Relaxed point defects in HgIn2SnP4 (I-42m)

Each is one defect in a periodic cell, named by the atoms that it adds and removes. Nearby atoms may have rearranged, and its site needn't be the most stable one. Unless it was free, the lattice is the bulk crystal's, which may come from another functional.

One P vacancy (Hg6In12P23Sn6, charge -3), loosely relaxed in r2SCAN:
47
Lattice="2.9577 -8.8732 -5.8517 2.9577 8.8732 -5.8517 8.8732 -2.9577 5.8517" pbc="T T T"
In 6.19 2.379 -8.918
In 5.877 -2.944 -8.797
P 4.523 -4.513 -7.322
P 7.377 -1.442 -7.344
P 4.423 1.395 -7.275
Sn 5.776 -6.238 -5.756
Hg 2.96 -3.1 -5.849
Hg 8.872 -2.952 -5.838
Sn 5.882 -0.073 -5.841
Hg 2.964 2.979 -5.846
Hg 3.258 -8.321 -5.444
P 7.348 -4.504 -4.496
P 13.326 -4.41 -4.48
P 7.398 1.436 -4.456
P 4.435 -1.523 -4.375
P 10.414 -1.462 -4.399
P 4.476 4.501 -4.434
In 5.556 -8.448 -2.97
In 8.823 -5.913 -2.965
In 5.947 2.964 -3.002
In 5.925 -3.066 -2.947
In 11.837 -3.037 -2.926
In 2.965 -0.016 -2.918
In 8.869 -0.018 -2.95
P 4.463 1.525 -1.557
P 10.353 -10.328 -1.452
P 4.346 -4.505 -1.535
P 7.4 -1.539 -1.471
P 10.325 1.512 -1.485
P 7.426 4.443 -1.509
P 7.435 -7.423 -1.438
P 10.324 -4.482 -1.44
P 1.422 -1.358 -1.351
Hg 5.965 -5.836 -0.057
Sn 2.967 -2.908 -0.076
Sn 8.944 -8.838 0.012
Sn 8.883 -2.974 -0.012
Hg 5.834 -0.029 -0.033
Sn 8.872 2.986 -0.011
P 10.321 -1.497 1.448
P 7.384 1.495 1.405
P 7.422 -4.381 1.492
P 4.215 -1.327 1.497
P 10.488 -7.574 1.597
In 5.86 -2.813 2.898
In 8.852 0.045 2.925
In 8.976 -5.9 2.962

One P vacancy (Hg6In12P23Sn6, charge +1), relaxed in r2SCAN:
47
Lattice="2.9577 -8.8732 -5.8517 2.9577 8.8732 -5.8517 8.8732 -2.9577 5.8517" pbc="T T T"
In 5.946 -3.043 -8.707
In 5.711 3.153 -8.628
P 7.372 -1.381 -7.372
P 4.447 1.441 -7.316
P 4.535 -4.569 -7.202
Hg 3.06 -2.937 -5.958
Hg 8.848 -2.954 -5.904
Sn 11.803 0.001 -5.877
Sn 5.94 0.023 -5.841
Hg 8.859 2.943 -5.814
Sn 5.916 5.91 -5.837
Sn 5.754 -6.191 -5.551
P 7.346 -4.48 -4.469
P 10.359 -1.455 -4.431
P 4.48 -1.445 -4.409
P 7.365 1.476 -4.36
P 4.476 4.441 -4.391
P 13.283 -4.53 -4.322
In 5.992 -8.858 -2.958
In 8.893 -5.85 -2.976
In 5.972 -2.953 -2.974
In 11.812 -2.947 -2.959
In 3.025 0.042 -2.925
In 8.889 0.005 -2.932
In 5.893 2.955 -2.864
P 10.335 -10.298 -1.476
P 7.421 -7.351 -1.488
P 4.452 -4.401 -1.467
P 10.356 -4.407 -1.466
P 1.547 -1.501 -1.482
P 7.448 -1.507 -1.469
P 10.35 1.51 -1.472
P 7.438 4.426 -1.455
P 4.38 1.531 -1.385
Hg 11.56 5.631 -0.234
Hg 5.96 0.034 -0.091
Sn 8.904 -2.95 -0.011
Hg 11.812 0.022 0.017
Sn 8.866 2.933 0
P 10.346 -7.366 1.36
P 7.422 -4.395 1.433
P 4.445 -1.47 1.398
P 10.352 -1.501 1.462
P 7.427 1.487 1.465
In 8.878 -5.902 2.899
In 5.912 -2.947 2.908
In 8.936 0.037 2.938

One P vacancy (Hg6In12P23Sn6, charge -1), loosely relaxed in r2SCAN:
47
Lattice="2.9577 -8.8732 -5.8517 2.9577 8.8732 -5.8517 8.8732 -2.9577 5.8517" pbc="T T T"
In 8.464 0.414 -8.762
In 5.967 -2.956 -8.748
In 6.231 2.58 -8.696
P 4.524 -4.453 -7.317
P 7.391 -1.435 -7.286
P 4.444 1.441 -7.229
Hg 2.964 -3.053 -5.856
Sn 5.722 -6.212 -5.799
Hg 8.828 -3.015 -5.812
Sn 5.889 -0.061 -5.809
Sn 11.835 0.007 -5.816
Hg 2.952 3.003 -5.826
P 7.296 -4.554 -4.466
P 13.294 -4.449 -4.366
P 4.447 -1.515 -4.368
P 10.37 -1.485 -4.386
P 7.414 1.442 -4.435
P 4.496 4.496 -4.414
In 8.857 -5.88 -2.96
In 3.049 0.064 -2.952
In 5.981 2.97 -2.981
In 5.963 -3.014 -2.937
In 11.83 -2.946 -2.874
In 8.871 -0.005 -2.923
P 10.328 -10.236 -1.514
P 7.436 -7.409 -1.472
P 1.563 -1.476 -1.507
P 10.351 1.519 -1.477
P 4.487 1.564 -1.524
P 7.437 4.468 -1.487
P 4.425 -4.401 -1.44
P 10.338 -4.448 -1.429
P 7.414 -1.509 -1.441
Hg 11.575 5.695 -0.307
Hg 5.987 -5.871 -0.011
Sn 8.89 -2.955 0.004
Sn 2.992 -2.903 0.01
Hg 5.849 -0.002 -0.032
Sn 8.876 2.987 -0.033
P 7.411 1.528 1.405
P 10.501 -7.604 1.532
P 7.439 -4.377 1.507
P 10.337 -1.484 1.459
P 4.227 -1.278 1.523
In 8.974 -5.977 2.889
In 5.842 -2.823 2.881
In 8.93 0.109 2.89

One P vacancy (Hg6In12P23Sn6, charge -2, atomic moments summing to 0.6 μB), loosely relaxed in r2SCAN:
47
Lattice="2.9577 -8.8732 -5.8517 2.9577 8.8732 -5.8517 8.8732 -2.9577 5.8517" pbc="T T T"
In 6.048 2.459 -8.93
In 5.884 -2.956 -8.792
P 4.526 -4.512 -7.319
P 7.359 -1.455 -7.324
P 4.398 1.396 -7.25
Hg 2.977 -3.082 -5.874
Sn 5.814 -6.212 -5.78
Hg 8.888 -2.949 -5.831
Sn 5.88 -0.059 -5.83
Hg 2.953 2.992 -5.82
Hg 3.245 -8.354 -5.411
P 7.355 -4.497 -4.5
P 13.329 -4.413 -4.453
P 7.405 1.438 -4.452
P 4.43 -1.517 -4.378
P 10.404 -1.457 -4.393
P 4.485 4.492 -4.421
In 5.577 -8.607 -3.023
In 8.832 -5.906 -2.981
In 5.932 -3.05 -2.962
In 5.971 2.967 -2.997
In 11.829 -3.033 -2.918
In 2.982 -0.001 -2.918
In 8.867 -0.014 -2.94
P 4.342 -4.513 -1.578
P 4.489 1.529 -1.559
P 7.381 -7.422 -1.514
P 7.402 -1.541 -1.471
P 10.33 1.511 -1.474
P 7.435 4.442 -1.489
P 10.385 -10.298 -1.4
P 10.317 -4.483 -1.444
P 1.456 -1.343 -1.326
Hg 5.935 -5.847 -0.068
Sn 2.971 -2.942 -0.07
Sn 8.885 -8.823 -0.004
Sn 8.887 -2.972 -0.015
Hg 5.857 -0.018 -0.046
Sn 8.886 2.985 -0.006
P 7.399 1.498 1.411
P 10.425 -7.513 1.55
P 7.416 -4.392 1.471
P 10.321 -1.502 1.455
P 4.282 -1.388 1.482
In 5.911 -2.852 2.943
In 8.87 0.05 2.924
In 8.948 -5.87 2.986

One P vacancy (Hg6In12P23Sn6, charge -4, atomic moments summing to 0.6 μB), relaxed in r2SCAN:
47
Lattice="2.9577 -8.8732 -5.8517 2.9577 8.8732 -5.8517 8.8732 -2.9577 5.8517" pbc="T T T"
In 5.865 -2.93 -8.792
P 7.389 -1.426 -7.368
P 4.519 -4.494 -7.313
P 4.479 1.446 -7.336
Sn 5.897 -0.048 -5.878
Hg 2.999 2.95 -5.862
Hg 2.957 -3.086 -5.847
Hg 8.842 -2.942 -5.849
Sn 5.656 -6.228 -5.612
Hg 3.334 -8.425 -5.434
P 7.351 -4.5 -4.476
P 13.306 -4.405 -4.48
P 4.455 -1.496 -4.388
P 10.406 -1.45 -4.407
P 7.387 1.453 -4.446
P 4.472 4.499 -4.417
In 5.537 -8.491 -3.168
In 3.305 -6.367 -3.196
In 8.872 -0.003 -2.952
In 5.914 2.947 -2.957
In 8.804 -5.917 -2.938
In 5.933 -3.048 -2.941
In 11.843 -3.001 -2.923
In 2.983 -0.015 -2.896
P 7.379 -7.472 -1.494
P 4.356 -4.492 -1.533
P 7.41 -1.521 -1.465
P 10.321 1.511 -1.461
P 4.402 1.554 -1.48
P 7.425 4.426 -1.488
P 10.382 -10.35 -1.405
P 10.321 -4.457 -1.444
P 1.455 -1.411 -1.371
Hg 5.972 -5.859 -0.087
Sn 3.005 -2.934 -0.052
Sn 8.922 -8.817 -0.011
Sn 8.888 -2.962 -0.002
Hg 5.807 -0.037 -0.034
Sn 8.851 2.966 0.021
P 7.364 1.474 1.433
P 7.425 -4.398 1.473
P 10.327 -1.496 1.464
P 4.29 -1.417 1.518
P 10.423 -7.521 1.57
In 5.906 -2.857 2.925
In 8.954 -5.904 2.953
In 8.852 0.041 2.955

One Hg vacancy (Hg5In12P24Sn6, charge -2), relaxed in r2SCAN:
47
Lattice="2.9577 -8.8732 -5.8517 2.9577 8.8732 -5.8517 8.8732 -2.9577 5.8517" pbc="T T T"
In 5.851 -2.911 -8.85
P 4.474 -4.466 -7.328
P 7.367 -1.458 -7.341
P 4.46 1.454 -7.336
Hg 8.894 -2.944 -5.873
Sn 5.91 -0.007 -5.874
Sn 5.869 -5.954 -5.816
Hg 2.962 -2.996 -5.843
Hg 2.966 2.947 -5.838
P 4.331 -7.499 -4.582
P 13.415 -4.345 -4.56
P 7.379 -4.458 -4.418
P 4.451 -1.45 -4.387
P 10.399 -1.45 -4.403
P 7.37 1.453 -4.398
P 4.471 4.47 -4.397
In 5.848 -8.812 -3.013
In 3.017 -5.982 -3.019
In 11.898 -3.025 -3.002
In 8.871 -5.922 -2.931
In 5.918 -2.971 -2.93
In 2.896 -0.068 -2.855
In 8.892 -0.002 -2.928
In 5.914 2.963 -2.915
P 7.392 -7.421 -1.475
P 4.409 -4.442 -1.476
P 10.345 -4.412 -1.469
P 4.397 1.502 -1.456
P 10.333 1.511 -1.45
P 7.448 4.402 -1.457
P 7.418 -1.502 -1.448
P 10.44 -10.442 -1.29
P 1.391 -1.391 -1.286
Sn 8.905 -8.898 -0.067
Sn 2.929 -2.936 -0.063
Hg 5.942 -5.894 0.012
Sn 8.888 -2.964 0.009
Hg 5.885 -0.002 0.033
Sn 8.919 2.985 0.055
P 10.308 -7.426 1.466
P 7.43 -4.405 1.493
P 4.394 -1.529 1.471
P 10.328 -1.504 1.486
P 7.428 1.487 1.465
In 8.95 -5.866 2.999
In 5.971 -2.883 2.991
In 8.807 -0.058 3.004

One Sn vacancy (Hg6In12P24Sn5, charge -4), relaxed in r2SCAN:
47
Lattice="2.9577 -8.8732 -5.8517 2.9577 8.8732 -5.8517 8.8732 -2.9577 5.8517" pbc="T T T"
Hg 5.918 -0.012 -11.626
In 6.059 -2.894 -8.711
In 8.792 -0.118 -8.702
In 5.788 2.887 -8.698
P 4.476 -4.425 -7.302
P 7.176 -1.263 -7.17
P 4.644 1.259 -7.177
Hg 8.746 -2.841 -6.039
Hg 3.09 2.843 -6.044
Sn 5.912 -5.923 -5.852
Sn 5.919 5.865 -5.855
Sn 11.79 0.007 -5.845
Hg 3.091 -2.825 -5.655
Hg 8.736 2.821 -5.652
P 7.148 1.227 -4.558
P 4.677 -1.251 -4.527
P 4.464 -7.355 -4.355
P 7.358 -4.435 -4.402
P 10.33 -1.466 -4.415
P 4.455 4.42 -4.402
P 13.273 -4.467 -4.331
In 5.787 -2.903 -2.99
In 3.043 -0.111 -3.004
In 8.786 0.099 -3.031
In 6.024 2.867 -3.027
In 8.852 -5.888 -2.914
In 11.887 -2.812 -2.862
In 11.827 2.941 -2.914
In 8.87 5.899 -2.93
P 7.385 -7.418 -1.465
P 4.418 -4.46 -1.456
P 10.361 -4.401 -1.462
P 7.431 -1.521 -1.501
P 4.406 1.515 -1.488
P 7.404 4.402 -1.45
P 10.329 -10.324 -1.449
P 1.502 -1.501 -1.44
P 10.313 1.482 -1.448
Hg 5.934 0.002 -0.059
Sn 8.888 -2.947 -0.019
Sn 8.902 2.981 0
P 10.332 -7.404 1.431
P 7.423 -4.423 1.438
P 4.425 -1.501 1.436
P 10.364 -1.507 1.451
P 7.425 1.514 1.46
In 8.918 0.002 2.93

One Sn vacancy (Hg6In12P24Sn5, charge -3, atomic moments summing to 0.5 μB), relaxed in r2SCAN:
47
Lattice="2.9577 -8.8732 -5.8517 2.9577 8.8732 -5.8517 8.8732 -2.9577 5.8517" pbc="T T T"
Hg 5.922 -0.004 -11.65
In 6.007 -2.91 -8.734
In 8.814 -0.079 -8.729
In 5.866 2.905 -8.731
P 4.463 -4.421 -7.298
P 4.602 1.303 -7.256
P 7.186 -1.271 -7.229
Hg 8.749 -2.839 -5.952
Sn 5.926 -5.913 -5.877
Sn 11.801 0.005 -5.852
Hg 3.072 2.845 -5.923
Sn 5.919 5.871 -5.861
Hg 3.082 -2.838 -5.624
Hg 8.747 2.828 -5.644
P 7.163 1.234 -4.556
P 4.67 -1.24 -4.548
P 4.482 -7.355 -4.388
P 13.274 -4.474 -4.369
P 7.347 -4.428 -4.398
P 10.337 -1.451 -4.397
P 4.476 4.425 -4.381
In 5.785 -2.883 -2.996
In 3.049 -0.117 -3
In 8.783 0.099 -3.011
In 6.032 2.859 -3.011
In 8.851 -5.891 -2.918
In 11.862 -2.895 -2.887
In 11.831 2.944 -2.908
In 8.872 5.902 -2.93
P 10.332 -10.324 -1.455
P 7.388 -7.408 -1.456
P 7.426 -1.52 -1.499
P 4.411 1.509 -1.493
P 4.437 -4.448 -1.45
P 10.351 -4.424 -1.446
P 1.504 -1.5 -1.442
P 10.336 1.463 -1.44
P 7.389 4.422 -1.445
Hg 5.923 -0.005 -0.056
Sn 8.879 -2.951 -0.02
Sn 8.884 2.965 -0.004
P 10.329 -7.417 1.448
P 7.423 -4.426 1.444
P 4.422 -1.505 1.439
P 10.354 -1.523 1.465
P 7.414 1.508 1.457
In 8.912 0.01 2.93

One In vacancy (Hg6In11P24Sn6, charge -3), relaxed in r2SCAN:
47
Lattice="2.9577 -8.8732 -5.8517 2.9577 8.8732 -5.8517 8.8732 -2.9577 5.8517" pbc="T T T"
In 5.919 -2.974 -8.781
P 4.682 1.558 -7.503
P 4.465 -4.457 -7.268
P 7.373 -1.447 -7.316
Hg 3.108 2.82 -5.983
Sn 5.831 0.017 -5.912
Sn 5.876 -6.001 -5.805
Hg 8.867 -2.932 -5.825
Hg 3.112 -8.755 -5.71
P 7.353 -4.459 -4.403
P 13.298 -4.442 -4.398
P 4.466 -1.489 -4.393
P 10.412 -1.457 -4.394
P 7.374 1.441 -4.45
P 4.47 4.469 -4.434
P 4.343 -7.144 -4.206
In 5.84 -8.794 -3.004
In 8.874 0.004 -2.956
In 5.932 2.953 -2.97
In 8.853 -5.908 -2.915
In 5.838 -3.039 -2.851
In 2.951 -0.034 -2.935
In 11.905 -2.908 -2.84
P 4.181 -4.541 -1.665
P 7.382 -7.412 -1.462
P 7.42 -1.519 -1.473
P 4.428 1.499 -1.483
P 10.35 1.485 -1.459
P 7.424 4.414 -1.457
P 10.324 -10.309 -1.405
P 10.348 -4.427 -1.44
P 1.466 -1.497 -1.442
Hg 5.789 -5.778 -0.156
Sn 3.026 -2.993 -0.086
Sn 8.873 -2.971 0.004
Hg 5.91 -0.022 0.008
Sn 8.905 2.953 -0.008
Sn 8.905 -8.764 0.052
Hg 11.695 -6.033 0.17
P 7.389 -4.423 1.444
P 10.344 -1.486 1.438
P 4.387 -1.499 1.469
P 7.425 1.507 1.461
P 10.429 -7.62 1.665
In 8.92 -5.97 2.849
In 5.935 -2.924 2.934
In 8.886 -0.004 2.957

One interstitial P atom (Hg6In12P25Sn6, charge +1), loosely relaxed in r2SCAN:
49
Lattice="2.9577 -8.8732 -5.8517 2.9577 8.8732 -5.8517 8.8732 -2.9577 5.8517" pbc="T T T"
In 5.815 -2.918 -8.765
In 8.859 -0.008 -8.781
P 4.79 1.275 -7.506
P 4.377 -4.421 -7.296
P 7.447 -1.57 -7.325
Sn 5.899 -5.886 -5.911
Sn 6.008 -0.136 -5.891
Hg 8.792 2.94 -5.874
Hg 8.891 -3.012 -5.786
Hg 14.737 -2.993 -5.818
Sn 11.765 -0.003 -5.833
Hg 4.052 2.945 -5.839
P 4.51 -7.399 -4.484
P 4.363 -1.406 -4.464
P 7.276 -4.414 -4.396
P 10.309 -1.427 -4.364
P 7.287 1.457 -4.443
P 13.194 -4.373 -4.306
P 4.631 4.671 -4.282
In 3.091 -5.895 -3.06
In 2.884 0.129 -3.051
In 5.785 -2.909 -2.969
In 8.686 -0.034 -2.98
In 8.733 -5.852 -2.887
In 5.975 2.983 -2.882
In 8.842 5.92 -2.905
In 11.689 -2.85 -2.782
In 11.802 2.836 -2.782
P 4.39 -4.39 -1.465
P 7.262 -1.514 -1.461
P 1.47 -1.436 -1.502
P 4.374 1.555 -1.536
P 10.277 -10.335 -1.409
P 7.351 -7.417 -1.43
P 10.208 -4.4 -1.397
P 7.426 4.424 -1.402
P 10.042 1.424 -1.323
P 10.57 -0.586 -0.568
Hg 5.859 0.074 -0.053
Hg 11.711 -5.912 0.031
Sn 8.607 -3.072 0.031
Sn 3.026 -2.816 -0.047
Sn 8.764 3.024 0.163
P 9.982 -1.417 1.386
P 10.279 -7.452 1.5
P 4.467 -1.437 1.46
P 7.247 1.568 1.496
P 7.301 -4.569 1.583
In 8.679 0.122 3.004

One interstitial P atom (Hg6In12P25Sn6, charge +3), loosely relaxed in r2SCAN:
49
Lattice="2.9577 -8.8732 -5.8517 2.9577 8.8732 -5.8517 8.8732 -2.9577 5.8517" pbc="T T T"
In 5.943 -2.945 -8.771
In 5.878 2.953 -8.786
In 8.822 0.102 -8.692
P 7.365 -1.437 -7.306
P 4.474 1.441 -7.319
P 4.549 -4.316 -7.128
Hg 3.108 3.017 -5.893
Hg 8.809 -2.878 -5.827
Sn 5.911 0.005 -5.847
Hg 8.75 3.019 -5.794
Sn 5.917 -5.875 -5.732
Hg 3.1 8.507 -5.591
P 10.424 -1.481 -4.469
P 4.4 -7.389 -4.417
P 7.446 -4.473 -4.359
P 4.493 -1.45 -4.367
P 7.348 1.454 -4.37
P 4.534 4.592 -4.443
P 13.138 -4.573 -4.349
In 5.932 -3.01 -2.97
In 2.929 -0.019 -2.991
In 8.974 0.015 -3.039
In 5.883 3.01 -3.006
In 11.79 -2.947 -2.883
In 11.842 2.886 -2.928
In 8.827 -5.844 -2.748
In 8.827 5.499 -2.744
P 10.04 -10.079 -1.948
P 7.562 -1.58 -1.589
P 4.244 1.651 -1.564
P 4.422 -4.408 -1.495
P 1.51 -1.506 -1.504
P 10.348 1.439 -1.453
P 7.297 -7.305 -1.384
P 10.291 -4.323 -1.353
P 7.269 4.261 -1.283
Hg 5.942 0.084 -0.938
Sn 8.793 -8.792 -0.068
Sn 3.078 -2.868 -0.065
Sn 8.799 2.75 0.009
Hg 11.754 -5.809 0.089
Sn 8.84 -2.875 0.154
P 10.328 -7.445 1.414
P 10.438 -1.42 1.431
P 7.423 -4.482 1.483
P 4.486 -1.525 1.76
P 6.622 -0.73 1.795
P 7.425 1.405 1.801
In 9.261 0.016 3.117

One interstitial P atom (Hg6In12P25Sn6, charge -1), loosely relaxed in r2SCAN:
49
Lattice="2.9577 -8.8732 -5.8517 2.9577 8.8732 -5.8517 8.8732 -2.9577 5.8517" pbc="T T T"
Hg 5.938 -0.005 -11.604
In 5.903 -2.969 -8.831
In 8.806 0.127 -8.623
P 4.485 -4.497 -7.355
P 4.484 1.434 -7.399
P 7.329 -1.472 -7.311
Hg 3.129 3.123 -6.028
Sn 5.94 -5.937 -5.883
Hg 8.825 -2.992 -5.869
Sn 5.85 -0.034 -5.869
Hg 8.273 3.167 -5.915
Sn 11.319 0.27 -5.687
P 4.5 4.556 -4.461
P 4.484 -7.37 -4.414
P 7.428 -4.559 -4.388
P 13.258 -4.438 -4.425
P 4.455 -1.546 -4.434
P 7.251 1.438 -4.358
P 10.197 -1.47 -4.31
In 2.912 -5.924 -3.039
In 5.932 -3.047 -2.954
In 11.797 -2.959 -2.957
In 2.934 -0.067 -2.976
In 9.087 5.586 -3.007
In 8.901 -6.105 -2.862
In 5.806 2.987 -2.926
In 8.736 -0.003 -2.833
P 9.308 -9.111 -2.021
P 4.126 -4.206 -1.59
P 10.317 -4.451 -1.531
P 1.423 -1.466 -1.501
P 4.402 1.432 -1.455
P 10.322 1.531 -1.546
P 7.411 4.412 -1.49
P 7.311 -1.533 -1.393
P 7.047 -7.05 -1.32
Hg 11.794 -5.96 -0.076
Sn 8.873 -3.004 -0.057
Sn 8.886 2.964 -0.07
Sn 3.085 -2.589 0.126
Hg 5.898 0.02 0.115
P 7.41 -4.628 1.192
P 10.578 -1.577 1.157
P 10.253 -7.451 1.365
P 7.58 1.505 1.448
P 4.97 -1.077 2.262
In 9.224 -0.094 2.653
In 8.904 -5.898 2.847
P 7.851 -1.786 3.968

One interstitial P atom (Hg6In12P25Sn6, charge -3), loosely relaxed in r2SCAN:
49
Lattice="2.9577 -8.8732 -5.8517 2.9577 8.8732 -5.8517 8.8732 -2.9577 5.8517" pbc="T T T"
In 6.014 -2.898 -8.804
P 4.525 -4.441 -7.363
P 4.489 1.47 -7.37
P 7.444 -1.365 -7.284
Sn 5.898 -5.931 -5.851
Hg 9.019 -2.916 -5.903
Sn 5.912 0.019 -5.862
Hg 8.446 3.261 -5.562
Hg 3.336 8.398 -5.634
P 7.451 -4.456 -4.485
P 10.509 -1.376 -4.509
P 4.514 4.521 -4.505
P 13.273 -4.588 -4.416
P 4.466 -1.458 -4.439
P 4.509 -7.396 -4.316
P 7.283 1.444 -4.272
P 9.561 -8.243 -3.711
In 2.88 -5.888 -3.112
P 8.044 -9.725 -3.04
In 5.991 -2.969 -3.016
In 11.895 -2.94 -3.044
In 9.048 0.031 -3.018
In 3.003 0.067 -2.984
In 5.966 3.18 -2.922
In 8.688 -5.951 -2.808
In 5.919 -8.319 -2.42
P 1.596 -1.591 -1.653
P 4.398 -4.435 -1.641
P 10.372 -4.421 -1.569
P 7.532 -1.498 -1.589
P 4.437 1.656 -1.566
P 10.342 1.587 -1.496
P 7.594 4.429 -1.42
P 10.926 -10.477 -0.964
P 7.296 -6.866 -0.919
Sn 8.933 -8.845 -0.392
Hg 6 0.049 -0.322
Sn 3.052 -2.977 -0.185
Hg 11.823 -5.947 -0.06
Sn 8.919 -2.966 -0.072
Hg 11.862 0.07 -0.126
Sn 8.652 2.648 0.183
P 3.87 -0.969 0.969
P 10.257 -7.406 1.332
P 10.373 -1.459 1.36
P 7.366 -4.256 1.468
In 8.829 -5.905 2.77
In 8.914 -0.169 3.041
In 6.459 -2.951 3.417

One interstitial P atom (Hg6In12P25Sn6, charge +2, atomic moments summing to 0.5 μB), loosely relaxed in r2SCAN:
49
Lattice="2.9577 -8.8732 -5.8517 2.9577 8.8732 -5.8517 8.8732 -2.9577 5.8517" pbc="T T T"
In 8.857 0.002 -8.772
In 5.79 -2.898 -8.724
P 4.711 1.261 -7.474
P 4.371 -4.435 -7.292
P 7.43 -1.54 -7.313
Sn 5.874 -5.894 -5.886
Hg 8.807 2.943 -5.86
Hg 8.873 -3.011 -5.793
Hg 14.736 -2.962 -5.827
Sn 6.003 -0.131 -5.843
Sn 11.77 -0.001 -5.85
Hg 4.131 2.97 -5.824
P 4.363 -1.436 -4.452
P 4.478 -7.402 -4.45
P 7.275 -4.424 -4.4
P 10.312 -1.431 -4.385
P 7.288 1.48 -4.407
P 13.217 -4.377 -4.327
P 4.611 4.699 -4.253
In 3.054 -5.893 -3.032
In 5.787 -2.941 -2.963
In 8.699 -0.049 -2.984
In 2.912 0.094 -3.033
In 8.726 -5.869 -2.898
In 8.839 5.934 -2.905
In 11.669 -2.912 -2.848
In 11.835 2.872 -2.845
In 5.956 2.993 -2.841
P 7.262 -1.521 -1.463
P 1.456 -1.426 -1.497
P 4.351 1.551 -1.516
P 10.286 -10.327 -1.429
P 7.347 -7.412 -1.424
P 4.375 -4.4 -1.444
P 10.212 -4.422 -1.413
P 7.437 4.432 -1.398
P 10.102 1.439 -1.326
P 10.577 -0.606 -0.632
Hg 5.854 0.062 -0.053
Hg 11.72 -5.92 0.018
Sn 8.624 -3.078 -0.002
Sn 3.022 -2.802 -0.045
Sn 8.766 3.02 0.166
P 10.032 -1.406 1.355
P 10.284 -7.454 1.481
P 4.456 -1.431 1.468
P 7.246 1.557 1.481
P 7.309 -4.533 1.571
In 8.69 0.128 2.983

One interstitial P atom (Hg6In12P25Sn6, charge -2, atomic moments summing to 0.5 μB), loosely relaxed in r2SCAN:
49
Lattice="2.9577 -8.8732 -5.8517 2.9577 8.8732 -5.8517 8.8732 -2.9577 5.8517" pbc="T T T"
In 5.98 -2.921 -8.798
In 8.865 0.379 -8.356
P 4.491 1.458 -7.35
P 4.5 -4.444 -7.349
P 7.421 -1.422 -7.268
Sn 5.907 -5.924 -5.854
Hg 9.005 -2.953 -5.899
Sn 5.922 0.017 -5.849
Hg 8.575 3.221 -5.568
Hg 3.272 8.549 -5.572
P 7.447 -4.472 -4.464
P 10.479 -1.419 -4.465
P 4.508 4.538 -4.498
P 13.274 -4.572 -4.413
P 4.463 -1.455 -4.428
P 4.512 -7.342 -4.286
P 7.315 1.449 -4.294
In 2.91 -5.863 -3.02
In 5.973 -2.98 -3.011
In 11.896 -2.969 -3.002
In 9.039 0.041 -2.997
In 2.985 0.071 -2.99
In 5.991 3.188 -2.96
In 8.729 -6 -2.843
P 4.422 -4.408 -1.554
P 10.349 -4.443 -1.552
P 1.536 -1.498 -1.595
P 7.54 -1.522 -1.604
P 4.423 1.692 -1.616
P 10.345 1.585 -1.479
P 7.587 4.423 -1.422
P 10.819 -10.41 -1.022
P 7.298 -7.012 -1.027
Hg 5.991 0.067 -0.477
Sn 8.918 -8.856 -0.213
Sn 3.004 -2.922 -0.157
Sn 8.927 -2.96 -0.059
Hg 11.874 0.071 -0.119
Hg 11.822 -5.935 -0.04
Sn 8.667 2.669 0.191
P 3.896 -0.884 0.909
P 10.291 -7.393 1.401
P 10.369 -1.443 1.362
P 7.416 -4.283 1.48
P 6.641 0.634 1.986
P 5.161 -0.894 2.69
In 8.856 -5.895 2.835
In 8.895 -0.119 3.004
In 6.425 -2.99 3.38

One interstitial Hg atom (Hg7In12P24Sn6, charge +2), relaxed in r2SCAN:
49
Lattice="2.9577 -8.8732 -5.8517 2.9577 8.8732 -5.8517 8.8732 -2.9577 5.8517" pbc="T T T"
Hg 5.899 0.039 -11.665
In 8.871 -0.009 -8.76
In 5.75 -2.906 -8.747
P 4.603 1.283 -7.515
P 4.41 -4.475 -7.289
P 7.371 -1.518 -7.343
Sn 5.922 -5.903 -5.864
Sn 5.932 -0.118 -5.881
Hg 4.314 3.004 -5.886
Hg 8.779 -2.945 -5.794
Sn 11.75 0.002 -5.81
Hg 8.817 2.92 -5.845
P 4.511 -7.39 -4.427
P 7.329 -4.455 -4.37
P 13.22 -4.367 -4.372
P 4.414 -1.485 -4.422
P 10.256 -1.414 -4.374
P 7.241 1.477 -4.444
P 4.611 4.706 -4.242
In 3.055 -5.893 -3.033
In 8.693 0.014 -2.997
In 8.799 -5.923 -2.903
In 5.868 -2.961 -2.923
In 11.63 -2.96 -2.929
In 3.032 0.005 -2.912
In 8.861 5.929 -2.905
In 5.961 3.001 -2.835
P 10.082 1.719 -1.615
P 4.428 1.54 -1.46
P 10.248 -10.341 -1.366
P 7.364 -7.418 -1.423
P 4.39 -4.402 -1.431
P 10.258 -4.449 -1.411
P 7.346 -1.502 -1.437
P 1.507 -1.43 -1.426
P 7.351 4.531 -1.408
Hg 11.782 -5.945 0.01
Sn 8.695 -3.082 0.001
Sn 3.06 -2.805 -0.005
Hg 10.378 -0.006 0.007
Hg 5.934 0.071 0.01
Sn 8.759 3.108 0.047
P 10.304 -7.444 1.471
P 7.319 -4.505 1.516
P 4.494 -1.416 1.486
P 7.389 1.556 1.481
P 10.047 -1.697 1.653
In 8.968 -5.872 2.927
In 8.712 0.032 3.057
